Relaxed structures from a DFT study of B at the coincidence interface of Mo(110) with Ta-terminated WC-type TaN(0001)

They can include metastable forms and reference structures, such as a clean host or a free molecule. Learned potentials proposed many of the starting structures, and made any amorphous part.

A periodic cell (BMo89N42Ta56), relaxed in r2SCAN with the first 43 atoms held:
188
Lattice="0 7.7175 0 -13.6428 0 0 -0.8689 -1.413 24.5561" pbc="T T T"
Mo -1.758 2.197 0.004
N -2.921 0.584 20.647
N -0.978 2.755 20.648
N -3.889 3.339 20.65
N -1.952 5.534 20.647
N -7.773 -1.166 20.66
N -10.701 -0.664 20.681
N -13.643 -0.034 20.654
N -5.828 1.098 20.654
N -8.746 1.564 20.668
N -11.68 2.104 20.679
N -6.8 3.826 20.656
N -9.723 4.302 20.677
N -12.662 4.89 20.669
N -4.857 6.083 20.653
Ta -3.247 -0.994 22.13
Ta -6.16 -0.54 22.134
Ta -9.056 -0.163 22.14
Ta -11.999 0.39 22.127
Ta -1.297 1.133 22.113
Ta -4.219 1.757 22.135
Ta -7.124 2.152 22.134
Ta -10.029 2.562 22.143
Ta -12.984 3.204 22.12
Ta -2.275 3.939 22.121
Ta -5.192 4.478 22.135
Ta -8.088 4.849 22.136
Ta -11.01 5.319 22.138
Ta -13.963 6.031 22.116
Mo -5.319 0.777 24.472
Mo -13.533 0.854 24.507
Mo -8.064 0.914 24.455
Mo -10.793 0.975 24.521
Mo -3.522 3.332 24.538
Mo -14.448 3.413 24.513
Mo -6.231 3.389 24.458
Mo -11.696 3.512 24.545
Mo -8.98 3.528 24.464
Mo -4.416 5.9 24.501
Mo -12.614 6.034 24.532
Mo -7.147 6.01 24.453
Mo -1.721 5.962 24.546
Mo -9.89 6.125 24.488
Mo -5.391 0.98 2.143
Mo -6.296 3.563 2.138
Mo -7.203 6.147 2.145
Mo -13.562 0.979 2.22
Mo -10.838 1.011 2.192
Mo -8.107 1.008 2.153
Mo -2.66 0.962 2.186
Mo -3.576 3.538 2.171
Mo -0.829 3.541 2.209
Mo -11.752 3.578 2.206
Mo -9.013 3.585 2.167
Mo -12.659 6.138 2.223
Mo -4.484 6.116 2.159
Mo -1.744 6.107 2.193
Mo -9.924 6.159 2.177
Mo -12.657 2.271 4.429
Mo -9.926 2.284 4.416
Mo -7.216 2.28 4.398
Mo -4.491 2.263 4.392
Mo -1.758 2.261 4.41
Mo -13.571 4.843 4.421
Mo -5.401 4.841 4.392
Mo -2.666 4.828 4.408
Mo -10.834 4.85 4.42
Mo -8.118 4.856 4.403
Mo -11.742 7.42 4.426
Mo -9.025 7.431 4.416
Mo -6.309 7.42 4.394
Mo -3.582 7.404 4.395
Mo -0.844 7.413 4.418
Mo -13.56 0.976 6.644
Mo -5.402 0.974 6.643
Mo -2.663 0.974 6.636
Mo -3.582 3.545 6.632
Mo -0.833 3.552 6.643
Mo -4.494 6.116 6.632
Mo -1.762 6.125 6.626
Mo -10.846 0.987 6.672
Mo -8.129 0.992 6.667
Mo -11.75 3.558 6.655
Mo -9.046 3.569 6.68
Mo -6.312 3.553 6.651
Mo -12.655 6.128 6.652
Mo -9.939 6.143 6.67
Mo -7.218 6.131 6.659
Mo -3.574 -0.344 8.849
Mo -0.827 -0.342 8.833
Mo -1.749 2.227 8.825
Mo -13.601 4.84 8.834
Mo -2.66 4.797 8.836
Mo -11.773 -0.286 8.94
Mo -9.036 -0.273 8.918
Mo -6.305 -0.321 8.89
Mo -4.494 2.231 8.858
Mo -12.67 2.29 8.88
Mo -9.949 2.309 8.918
Mo -7.215 2.266 8.907
Mo -5.399 4.816 8.876
Mo -10.88 4.895 8.912
Mo -8.124 4.855 8.917
Mo -2.663 0.893 11.02
Mo -3.57 3.437 11.03
Mo -13.561 0.907 11.094
Mo -5.365 0.868 11.097
Mo -8.105 1.009 11.139
Mo -10.873 1.139 11.116
Mo -6.279 3.482 11.121
Mo -0.865 3.513 11.074
Mo -9.05 3.637 11.134
Mo -11.828 3.798 11.094
Mo -4.454 5.999 11.062
Mo -7.184 6.096 11.133
Mo -1.717 6.072 11.058
Mo -9.942 6.27 11.136
B -12.217 6.674 11.444
Ta -10.032 2.587 13.449
Ta -11.025 5.333 13.413
Ta -13.898 5.987 13.371
Ta -3.24 6.708 13.45
Ta -6.164 -0.501 13.454
Ta -9.04 -0.115 13.459
Ta -11.973 0.38 13.475
Ta -1.298 1.091 13.47
Ta -4.22 1.766 13.452
Ta -7.129 2.2 13.457
Ta -12.989 3.149 13.469
Ta -2.269 3.916 13.467
Ta -5.192 4.506 13.45
Ta -8.1 4.887 13.453
N -10.692 -0.656 14.913
N -13.629 -0.053 14.901
N -2.921 0.576 14.936
N -5.825 1.115 14.936
N -8.745 1.586 14.93
N -11.671 2.099 14.914
N -0.972 2.742 14.933
N -3.887 3.344 14.936
N -6.8 3.847 14.936
N -9.729 4.324 14.91
N -12.651 4.869 14.898
N -1.924 5.53 14.911
N -4.852 6.093 14.932
N -7.769 6.572 14.936
Ta -12.004 0.48 16.347
Ta -1.287 1.08 16.346
Ta -4.211 1.657 16.349
Ta -10.056 2.687 16.346
Ta -12.98 3.252 16.344
Ta -2.261 3.854 16.346
Ta -5.184 4.41 16.349
Ta -8.108 4.916 16.349
Ta -11.031 5.437 16.337
Ta -13.953 6.024 16.323
Ta -3.232 6.616 16.343
Ta -6.157 -0.565 16.35
Ta -9.08 -0.061 16.351
Ta -7.132 2.177 16.351
N -10.705 -0.622 17.792
N -13.631 -0.043 17.784
N -2.91 0.548 17.789
N -5.832 1.086 17.794
N -8.755 1.596 17.796
N -11.68 2.142 17.793
N -0.962 2.733 17.789
N -3.885 3.308 17.791
N -6.806 3.829 17.795
N -9.732 4.344 17.793
N -12.656 4.91 17.784
N -1.932 5.504 17.784
N -4.857 6.059 17.792
N -7.78 6.569 17.796
Ta -3.239 -1.1 19.232
Ta -6.159 -0.571 19.237
Ta -9.083 -0.069 19.242
Ta -12.007 0.483 19.238
Ta -1.29 1.085 19.23
Ta -4.213 1.656 19.235
Ta -7.133 2.168 19.239
Ta -10.058 2.679 19.243
Ta -12.982 3.256 19.235
Ta -2.265 3.855 19.231
Ta -5.186 4.404 19.236
Ta -8.108 4.906 19.24
Ta -11.033 5.436 19.24
Ta -13.957 6.03 19.228

A periodic cell (BMo90N42Ta56), relaxed in r2SCAN with the first 43 atoms held:
189
Lattice="0 7.7175 0 -13.6428 0 0 -0.8689 -1.413 24.5561" pbc="T T T"
Mo -1.758 2.197 0.004
N -2.921 0.584 20.647
N -0.978 2.755 20.648
N -3.889 3.339 20.65
N -1.952 5.534 20.647
N -7.773 -1.166 20.66
N -10.701 -0.664 20.681
N -13.643 -0.034 20.654
N -5.828 1.098 20.654
N -8.746 1.564 20.668
N -11.68 2.104 20.679
N -6.8 3.826 20.656
N -9.723 4.302 20.677
N -12.662 4.89 20.669
N -4.857 6.083 20.653
Ta -3.247 -0.994 22.13
Ta -6.16 -0.54 22.134
Ta -9.056 -0.163 22.14
Ta -11.999 0.39 22.127
Ta -1.297 1.133 22.113
Ta -4.219 1.757 22.135
Ta -7.124 2.152 22.134
Ta -10.029 2.562 22.143
Ta -12.984 3.204 22.12
Ta -2.275 3.939 22.121
Ta -5.192 4.478 22.135
Ta -8.088 4.849 22.136
Ta -11.01 5.319 22.138
Ta -13.963 6.031 22.116
Mo -5.319 0.777 24.472
Mo -13.533 0.854 24.507
Mo -8.064 0.914 24.455
Mo -10.793 0.975 24.521
Mo -3.522 3.332 24.538
Mo -14.448 3.413 24.513
Mo -6.231 3.389 24.458
Mo -11.696 3.512 24.545
Mo -8.98 3.528 24.464
Mo -4.416 5.9 24.501
Mo -12.614 6.034 24.532
Mo -7.147 6.01 24.453
Mo -1.721 5.962 24.546
Mo -9.89 6.125 24.488
Mo -8.107 1.003 2.143
Mo -5.393 0.974 2.134
Mo -6.298 3.557 2.127
Mo -7.201 6.14 2.134
Mo -4.488 6.111 2.146
Mo -13.565 0.972 2.21
Mo -10.837 1.003 2.178
Mo -2.664 0.954 2.172
Mo -3.579 3.531 2.162
Mo -0.832 3.534 2.196
Mo -11.751 3.568 2.196
Mo -9.012 3.578 2.155
Mo -12.659 6.13 2.21
Mo -1.747 6.101 2.182
Mo -9.922 6.151 2.167
Mo -4.5 2.249 4.37
Mo -12.655 2.259 4.394
Mo -9.925 2.268 4.397
Mo -7.216 2.266 4.381
Mo -1.763 2.252 4.39
Mo -13.572 4.831 4.395
Mo -10.831 4.837 4.399
Mo -8.118 4.841 4.387
Mo -5.407 4.829 4.375
Mo -2.675 4.82 4.381
Mo -11.74 7.406 4.4
Mo -9.021 7.415 4.393
Mo -6.314 7.407 4.375
Mo -3.587 7.392 4.377
Mo -0.847 7.402 4.394
Mo -13.566 0.966 6.606
Mo -10.838 0.978 6.634
Mo -8.124 0.969 6.645
Mo -5.411 0.951 6.625
Mo -2.688 0.953 6.598
Mo -11.746 3.548 6.623
Mo -9.03 3.55 6.647
Mo -6.317 3.527 6.635
Mo -3.599 3.521 6.596
Mo -0.842 3.528 6.593
Mo -12.652 6.115 6.613
Mo -9.932 6.123 6.644
Mo -7.221 6.11 6.642
Mo -4.51 6.098 6.604
Mo -1.767 6.097 6.593
Mo -3.584 -0.384 8.817
Mo -0.856 -0.34 8.756
Mo -4.506 2.191 8.844
Mo -1.764 2.213 8.783
Mo -12.655 2.284 8.818
Mo -2.708 4.736 8.756
Mo -13.58 4.827 8.795
Mo -11.757 -0.296 8.857
Mo -9.032 -0.301 8.895
Mo -6.311 -0.35 8.879
Mo -7.217 2.238 8.893
Mo -9.93 2.279 8.882
Mo -8.126 4.83 8.899
Mo -5.419 4.778 8.851
Mo -10.844 4.861 8.876
Mo -1.852 5.87 10.897
Mo -2.672 0.859 10.993
Mo -13.539 1.048 10.974
Mo -3.595 3.388 11.023
Mo -12.719 6.202 11.047
Mo -5.372 0.836 11.095
Mo -8.108 0.987 11.131
Mo -10.855 1.101 11.092
Mo -6.282 3.451 11.122
Mo -0.863 3.467 11.053
Mo -9.029 3.61 11.131
Mo -11.754 3.677 11.052
Mo -4.492 5.956 11.05
Mo -7.196 6.078 11.127
Mo -9.951 6.23 11.121
B -1.162 -0.361 12.136
Ta -4.235 1.783 13.448
Ta -5.204 4.512 13.448
Ta -3.204 6.751 13.421
Ta -6.166 -0.51 13.451
Ta -9.073 -0.137 13.456
Ta -12.015 0.359 13.465
Ta -7.138 2.182 13.459
Ta -10.034 2.576 13.454
Ta -12.963 3.159 13.472
Ta -2.299 3.95 13.466
Ta -8.099 4.88 13.457
Ta -11.008 5.311 13.454
Ta -13.93 5.915 13.542
Ta -1.323 1.241 13.558
N -10.699 -0.655 14.914
N -2.916 0.601 14.945
N -5.829 1.116 14.934
N -8.747 1.578 14.933
N -11.671 2.097 14.921
N -3.892 3.359 14.942
N -6.801 3.844 14.936
N -9.717 4.313 14.926
N -4.846 6.107 14.922
N -7.773 6.571 14.932
N -13.633 -0.04 14.956
N -0.956 2.783 14.995
N -12.634 4.874 14.954
N -1.949 5.542 14.955
Ta -6.157 -0.56 16.347
Ta -5.188 4.416 16.349
Ta -3.241 6.631 16.349
Ta -9.08 -0.062 16.353
Ta -12.004 0.483 16.357
Ta -1.286 1.094 16.379
Ta -4.216 1.668 16.352
Ta -7.133 2.177 16.353
Ta -10.053 2.682 16.353
Ta -12.971 3.258 16.369
Ta -2.266 3.868 16.364
Ta -8.105 4.916 16.352
Ta -11.023 5.438 16.357
Ta -13.952 6.034 16.375
N -10.703 -0.62 17.801
N -13.627 -0.034 17.805
N -2.917 0.555 17.798
N -5.833 1.089 17.795
N -8.754 1.595 17.799
N -11.676 2.141 17.804
N -0.962 2.744 17.808
N -3.889 3.314 17.796
N -6.806 3.83 17.796
N -9.727 4.343 17.801
N -12.651 4.911 17.806
N -1.942 5.512 17.801
N -4.859 6.064 17.792
N -7.778 6.57 17.797
Ta -3.242 -1.097 19.237
Ta -6.16 -0.57 19.238
Ta -9.081 -0.069 19.244
Ta -12.005 0.484 19.245
Ta -1.292 1.089 19.241
Ta -4.215 1.658 19.238
Ta -7.133 2.169 19.24
Ta -10.056 2.679 19.247
Ta -12.98 3.257 19.246
Ta -2.267 3.859 19.239
Ta -5.188 4.406 19.238
Ta -8.107 4.907 19.242
Ta -11.03 5.436 19.248
Ta -13.958 6.032 19.244

A periodic cell (Mo90N42Ta56), relaxed in r2SCAN with the first 43 atoms held:
188
Lattice="0 7.7175 0 -13.6428 0 0 -0.8689 -1.413 24.5561" pbc="T T T"
Mo -1.758 2.197 0.004
N -2.921 0.584 20.647
N -0.978 2.755 20.648
N -3.889 3.339 20.65
N -1.952 5.534 20.647
N -7.773 -1.166 20.66
N -10.701 -0.664 20.681
N -13.643 -0.034 20.654
N -5.828 1.098 20.654
N -8.746 1.564 20.668
N -11.68 2.104 20.679
N -6.8 3.826 20.656
N -9.723 4.302 20.677
N -12.662 4.89 20.669
N -4.857 6.083 20.653
Ta -3.247 -0.994 22.13
Ta -6.16 -0.54 22.134
Ta -9.056 -0.163 22.14
Ta -11.999 0.39 22.127
Ta -1.297 1.133 22.113
Ta -4.219 1.757 22.135
Ta -7.124 2.152 22.134
Ta -10.029 2.562 22.143
Ta -12.984 3.204 22.12
Ta -2.275 3.939 22.121
Ta -5.192 4.478 22.135
Ta -8.088 4.849 22.136
Ta -11.01 5.319 22.138
Ta -13.963 6.031 22.116
Mo -5.319 0.777 24.472
Mo -13.533 0.854 24.507
Mo -8.064 0.914 24.455
Mo -10.793 0.975 24.521
Mo -3.522 3.332 24.538
Mo -14.448 3.413 24.513
Mo -6.231 3.389 24.458
Mo -11.696 3.512 24.545
Mo -8.98 3.528 24.464
Mo -4.416 5.9 24.501
Mo -12.614 6.034 24.532
Mo -7.147 6.01 24.453
Mo -1.721 5.962 24.546
Mo -9.89 6.125 24.488
Mo -8.101 1.012 2.147
Mo -5.386 0.983 2.138
Mo -6.291 3.566 2.133
Mo -7.196 6.15 2.137
Mo -13.562 0.986 2.216
Mo -10.834 1.015 2.183
Mo -2.659 0.966 2.179
Mo -3.572 3.541 2.167
Mo -0.827 3.547 2.202
Mo -11.747 3.581 2.201
Mo -9.008 3.588 2.159
Mo -12.656 6.143 2.216
Mo -4.481 6.12 2.151
Mo -1.741 6.112 2.188
Mo -9.919 6.162 2.17
Mo -12.65 2.281 4.409
Mo -9.918 2.288 4.403
Mo -7.203 2.284 4.385
Mo -4.484 2.272 4.383
Mo -1.752 2.275 4.404
Mo -5.392 4.849 4.382
Mo -2.663 4.843 4.396
Mo -13.567 4.853 4.409
Mo -10.824 4.857 4.407
Mo -8.107 4.86 4.39
Mo -11.735 7.427 4.408
Mo -9.012 7.434 4.397
Mo -6.299 7.426 4.383
Mo -3.574 7.414 4.388
Mo -0.839 7.424 4.409
Mo -13.559 0.993 6.626
Mo -10.829 1.004 6.644
Mo -8.109 0.996 6.647
Mo -5.391 0.985 6.633
Mo -2.667 0.991 6.619
Mo -11.737 3.573 6.637
Mo -9.014 3.572 6.649
Mo -6.298 3.561 6.64
Mo -3.577 3.561 6.62
Mo -0.834 3.565 6.624
Mo -12.646 6.141 6.629
Mo -9.921 6.148 6.648
Mo -7.203 6.137 6.645
Mo -4.484 6.13 6.625
Mo -1.752 6.137 6.622
Mo -3.567 -0.32 8.842
Mo -0.837 -0.293 8.811
Mo -12.659 2.302 8.847
Mo -1.743 2.268 8.816
Mo -2.653 4.83 8.83
Mo -13.572 4.865 8.826
Mo -11.742 -0.268 8.863
Mo -9.011 -0.278 8.895
Mo -6.295 -0.309 8.88
Mo -9.917 2.301 8.886
Mo -7.2 2.273 8.894
Mo -4.481 2.252 8.851
Mo -5.39 4.829 8.864
Mo -10.826 4.876 8.874
Mo -8.105 4.857 8.899
Mo -2.671 0.934 11.029
Mo -3.574 3.472 11.029
Mo -12.65 6.201 11.041
Mo -5.365 0.885 11.097
Mo -13.571 1.008 11.063
Mo -8.098 1.006 11.132
Mo -10.842 1.112 11.091
Mo -6.27 3.487 11.12
Mo -9.016 3.626 11.13
Mo -0.844 3.554 11.082
Mo -11.744 3.67 11.057
Mo -4.469 6.025 11.06
Mo -7.183 6.102 11.13
Mo -1.758 6.111 11.064
Mo -9.932 6.238 11.118
Ta -11.004 5.316 13.449
Ta -6.166 -0.502 13.458
Ta -9.06 -0.131 13.455
Ta -11.989 0.365 13.456
Ta -1.298 1.095 13.475
Ta -4.223 1.768 13.458
Ta -7.132 2.193 13.46
Ta -10.029 2.581 13.451
Ta -12.979 3.163 13.467
Ta -2.276 3.912 13.475
Ta -5.196 4.506 13.456
Ta -8.095 4.886 13.459
Ta -13.962 5.984 13.471
Ta -3.252 6.713 13.466
N -10.698 -0.663 14.913
N -13.638 -0.056 14.926
N -2.925 0.58 14.943
N -5.83 1.112 14.94
N -8.746 1.579 14.931
N -11.676 2.094 14.909
N -0.976 2.738 14.938
N -3.893 3.342 14.944
N -6.801 3.842 14.939
N -9.721 4.312 14.922
N -12.656 4.87 14.914
N -1.952 5.524 14.942
N -4.861 6.091 14.942
N -7.773 6.568 14.937
Ta -12.008 0.478 16.347
Ta -10.058 2.68 16.349
Ta -12.982 3.247 16.349
Ta -11.033 5.433 16.347
Ta -6.162 -0.566 16.354
Ta -9.084 -0.065 16.352
Ta -1.291 1.079 16.353
Ta -4.216 1.657 16.355
Ta -7.135 2.174 16.354
Ta -2.267 3.851 16.356
Ta -5.189 4.407 16.355
Ta -8.109 4.912 16.353
Ta -13.958 6.022 16.351
Ta -3.242 6.616 16.355
N -10.707 -0.623 17.795
N -13.632 -0.041 17.793
N -2.914 0.548 17.795
N -5.835 1.085 17.797
N -8.758 1.593 17.798
N -11.682 2.138 17.794
N -0.964 2.732 17.794
N -3.889 3.306 17.796
N -6.808 3.827 17.798
N -9.733 4.34 17.797
N -12.657 4.905 17.793
N -1.939 5.502 17.795
N -4.862 6.057 17.797
N -7.783 6.568 17.798
Ta -3.241 -1.1 19.237
Ta -6.162 -0.572 19.24
Ta -9.084 -0.071 19.244
Ta -12.008 0.482 19.24
Ta -1.291 1.085 19.234
Ta -4.215 1.655 19.238
Ta -7.135 2.167 19.241
Ta -10.059 2.678 19.245
Ta -12.982 3.254 19.238
Ta -2.267 3.854 19.235
Ta -5.188 4.403 19.239
Ta -8.11 4.905 19.242
Ta -11.034 5.434 19.243
Ta -13.958 6.029 19.236

A slab (BMo90N42Ta56), relaxed in r2SCAN with the first 43 atoms held:
189
Lattice="0 7.7175 0 -13.6428 0 0 0 0 35.09" pbc="T T F"
N -2.921 0.584 13.675
N -5.828 1.098 13.682
N -8.746 1.564 13.696
N -11.68 2.104 13.707
N -0.978 2.755 13.675
N -3.889 3.339 13.678
N -6.8 3.826 13.684
N -9.723 4.302 13.704
N -12.662 4.89 13.697
N -1.952 5.534 13.675
N -4.857 6.083 13.681
N -7.773 6.551 13.688
N -10.701 7.053 13.709
N 0 7.683 13.682
Ta -1.297 1.133 15.141
Ta -12.984 3.204 15.148
Ta -2.275 3.939 15.149
Ta -0.32 6.031 15.143
Ta -11.999 0.39 15.154
Ta -4.219 1.757 15.163
Ta -7.124 2.152 15.162
Ta -10.029 2.562 15.171
Ta -5.192 4.478 15.163
Ta -8.088 4.849 15.164
Ta -11.01 5.319 15.166
Ta -3.247 6.723 15.158
Ta -6.16 7.177 15.162
Ta -9.056 7.554 15.168
Mo -5.319 0.777 17.499
Mo -13.533 0.854 17.535
Mo -8.064 0.914 17.482
Mo -10.793 0.975 17.549
Mo -6.231 3.389 17.485
Mo -0.805 3.413 17.541
Mo -8.98 3.528 17.492
Mo -4.416 5.9 17.528
Mo -7.147 6.01 17.481
Mo -9.89 6.125 17.516
Mo -2.626 0.784 17.587
Mo -3.522 3.332 17.566
Mo -11.696 3.512 17.573
Mo -12.614 6.034 17.56
Mo -1.721 5.962 17.573
B -3.578 4.901 5.181
Ta -11.995 0.516 6.511
Ta -1.278 1.066 6.506
Ta -4.22 1.588 6.498
Ta -7.152 2.167 6.514
Ta -10.056 2.722 6.506
Ta -12.969 3.266 6.506
Ta -2.221 3.791 6.481
Ta -5.242 4.36 6.485
Ta -8.12 4.925 6.51
Ta -11.025 5.483 6.51
Ta -0.256 6.042 6.497
Ta -3.229 6.621 6.482
Ta -6.196 7.158 6.503
Ta -9.084 7.686 6.51
N -3.89 3.271 7.944
N -1.929 5.481 7.942
N -4.868 6.032 7.948
N -2.908 0.542 7.961
N -5.843 1.066 7.965
N -8.762 1.616 7.981
N -11.679 2.168 7.977
N -0.934 2.705 7.969
N -6.843 3.815 7.974
N -9.733 4.371 7.978
N -12.645 4.927 7.972
N -7.791 6.583 7.973
N -10.704 7.128 7.981
N -13.62 7.682 7.969
Ta -12.005 0.506 9.388
Ta -1.287 1.067 9.381
Ta -4.214 1.627 9.376
Ta -7.139 2.165 9.388
Ta -10.06 2.709 9.389
Ta -12.979 3.267 9.384
Ta -2.263 3.83 9.367
Ta -5.187 4.379 9.371
Ta -8.113 4.92 9.388
Ta -11.032 5.466 9.39
Ta -0.314 6.025 9.376
Ta -3.238 6.583 9.369
Ta -6.161 7.128 9.38
Ta -9.086 7.673 9.39
N -2.915 0.532 10.814
N -5.834 1.073 10.822
N -8.758 1.602 10.834
N -11.682 2.154 10.832
N -0.965 2.729 10.817
N -3.887 3.29 10.811
N -6.808 3.823 10.825
N -9.732 4.355 10.835
N -12.658 4.917 10.828
N -1.941 5.49 10.812
N -4.859 6.04 10.814
N -7.782 6.571 10.83
N -10.708 7.111 10.836
N -13.633 7.68 10.822
Ta -12.01 0.488 12.274
Ta -1.293 1.083 12.262
Ta -4.214 1.648 12.264
Ta -7.133 2.166 12.271
Ta -10.059 2.683 12.279
Ta -12.985 3.258 12.27
Ta -2.268 3.85 12.259
Ta -5.187 4.397 12.264
Ta -8.108 4.907 12.274
Ta -11.035 5.441 12.278
Ta -0.318 6.03 12.265
Ta -3.241 6.61 12.26
Ta -6.16 7.141 12.268
Ta -9.083 7.651 12.277
Mo -4.438 2.124 19.746
Mo -9.88 2.172 19.734
Mo -7.159 2.151 19.708
Mo -10.793 4.746 19.747
Mo -8.066 4.735 19.711
Mo -5.346 4.704 19.729
Mo -8.972 7.314 19.721
Mo -6.252 7.285 19.715
Mo -1.697 2.128 19.784
Mo -12.623 2.163 19.78
Mo -13.53 4.724 19.797
Mo -2.61 4.694 19.769
Mo -11.71 7.316 19.761
Mo -3.525 7.266 19.759
Mo -0.791 7.284 19.797
Mo -13.525 0.859 21.991
Mo -10.794 0.868 21.974
Mo -8.073 0.864 21.954
Mo -5.351 0.851 21.961
Mo -2.624 0.854 21.988
Mo -11.701 3.437 21.983
Mo -8.979 3.44 21.959
Mo -6.259 3.428 21.955
Mo -3.533 3.422 21.98
Mo -0.798 3.432 21.992
Mo -12.611 6.006 21.988
Mo -9.887 6.015 21.966
Mo -7.166 6.005 21.953
Mo -4.442 5.994 21.97
Mo -1.713 6.003 21.992
Mo -12.619 2.144 24.213
Mo -9.889 2.145 24.203
Mo -7.164 2.146 24.197
Mo -4.44 2.146 24.203
Mo -1.708 2.144 24.214
Mo -13.529 4.716 24.213
Mo -10.798 4.717 24.208
Mo -8.071 4.719 24.197
Mo -5.349 4.719 24.2
Mo -2.619 4.717 24.212
Mo -11.708 7.29 24.212
Mo -8.98 7.29 24.198
Mo -6.257 7.291 24.198
Mo -3.53 7.29 24.208
Mo -0.797 7.289 24.214
Mo -10.798 0.856 26.447
Mo -8.074 0.857 26.44
Mo -5.35 0.856 26.442
Mo -2.623 0.857 26.448
Mo -11.708 3.429 26.449
Mo -8.981 3.429 26.442
Mo -6.258 3.428 26.44
Mo -3.533 3.429 26.446
Mo -9.889 6.001 26.444
Mo -7.166 6.002 26.439
Mo -4.442 6.001 26.444
Mo -1.711 6.002 26.45
Mo -13.531 0.856 26.452
Mo -0.8 3.429 26.451
Mo -12.619 6.001 26.451
Mo -12.622 2.139 28.573
Mo -9.891 2.138 28.571
Mo -7.166 2.141 28.569
Mo -4.44 2.147 28.572
Mo -1.71 2.145 28.574
Mo -13.533 4.714 28.574
Mo -10.801 4.71 28.572
Mo -8.074 4.712 28.569
Mo -5.349 4.718 28.57
Mo -2.62 4.719 28.573
Mo -11.711 7.283 28.572
Mo -8.982 7.283 28.57
Mo -6.257 7.289 28.569
Mo -3.53 7.292 28.573
Mo -0.8 7.289 28.574
